Relaxed point defects in Ni5B2 (C2/c)

Each is one defect in a periodic cell, named by the atoms that it adds and removes. Nearby atoms may have rearranged, and its site needn't be the most stable one. Unless it was free, the lattice is the bulk crystal's, which may come from another functional.

One interstitial Ga atom (B24GaNi60), relaxed in r2SCAN with the lattice free:
85
Lattice="4.9674 6.8236 5.0885 -4.9025 6.786 -5.1011 -1.3387 -0.0158 10.1663" pbc="T T T"
B -4.04 7.599 -2.109
Ni -2.181 4.067 -1.599
Ni -2.25 8.361 -1.322
Ni -3.046 6.212 -0.949
B -1.179 5.347 -0.388
B -1.198 10.028 -0.45
Ni -1.164 2.773 0.342
B -4.418 5.799 0.403
Ni -0.987 7.186 0.375
Ni -0.964 11.839 0.394
Ni -2.547 9.408 0.879
Ni -2.534 4.824 0.975
Ni -0.158 9.433 1.226
Ni -0.145 0.347 1.254
Ni -0.1 4.832 1.256
Ni -3.273 7.123 1.497
Ni 0.647 2.602 2.088
B -1.487 3.547 2.137
B -1.441 8.073 2.072
Ni 0.808 7.359 2.161
Ni 0.864 11.814 2.166
Ni -1.49 1.701 2.863
B 0.86 5.524 2.932
Ni -1.333 6.26 2.903
B -4.602 7.7 2.901
B 0.865 9.963 2.938
Ni -1.308 10.869 2.881
Ni -2.854 8.797 3.204
Ni -2.849 4.152 3.471
Ni 2.743 6.485 3.523
Ni -0.425 4.132 3.783
Ni -0.518 8.667 3.825
Ni -0.455 13.203 3.797
Ni 1.964 4.257 4.186
Ni -3.597 6.522 4.19
Ni 1.883 8.695 4.154
B -1.773 10.064 4.609
Ni 0.357 1.768 4.675
B -1.814 5.381 4.65
Ni 0.512 6.273 4.719
B 3.773 7.775 4.685
Ni 0.457 10.78 4.724
Ni -1.791 2.787 5.412
B 0.579 3.594 5.481
B -5.012 5.829 5.473
Ni -1.585 7.128 5.506
B 0.51 8.12 5.508
Ni -3.147 8.919 5.47
Ni -1.639 11.865 5.527
Ni -3.168 4.88 6.033
Ni 2.395 7.172 6.03
Ni -0.771 4.876 6.348
Ni -0.797 0.403 6.357
Ni -0.914 9.44 6.383
Ni 1.62 4.879 6.704
Ni 1.533 9.43 6.684
Ni -3.99 7.068 6.75
Ni 0.031 2.731 7.195
B -2.13 3.587 7.213
B 3.416 5.911 7.216
B -2.163 7.995 7.196
Ni 0.107 7.307 7.285
Ni 0.301 11.962 7.306
Ga -3.356 9.981 7.357
Ni -2.17 1.745 7.96
B 0.239 5.454 8.035
Ni -2.044 6.214 8.039
B 0.194 10.086 8.026
Ni -1.715 11.157 8.197
Ni 2.058 6.455 8.58
Ni -1.091 4.132 8.921
Ni -1.192 8.748 8.867
Ni -1.048 13.321 8.908
Ni 1.245 8.726 9.154
Ni 1.316 4.209 9.272
Ni -0.369 1.826 9.682
B 3.143 7.774 9.734
Ni -0.18 6.33 9.77
Ni -0.083 10.789 9.885
B -0.111 8.176 10.531
B 0.002 3.562 10.596
Ni 1.769 7.302 11.064
Ni 0.906 5.182 11.648
Ni 0.912 9.466 11.743
B 2.751 6.07 12.312
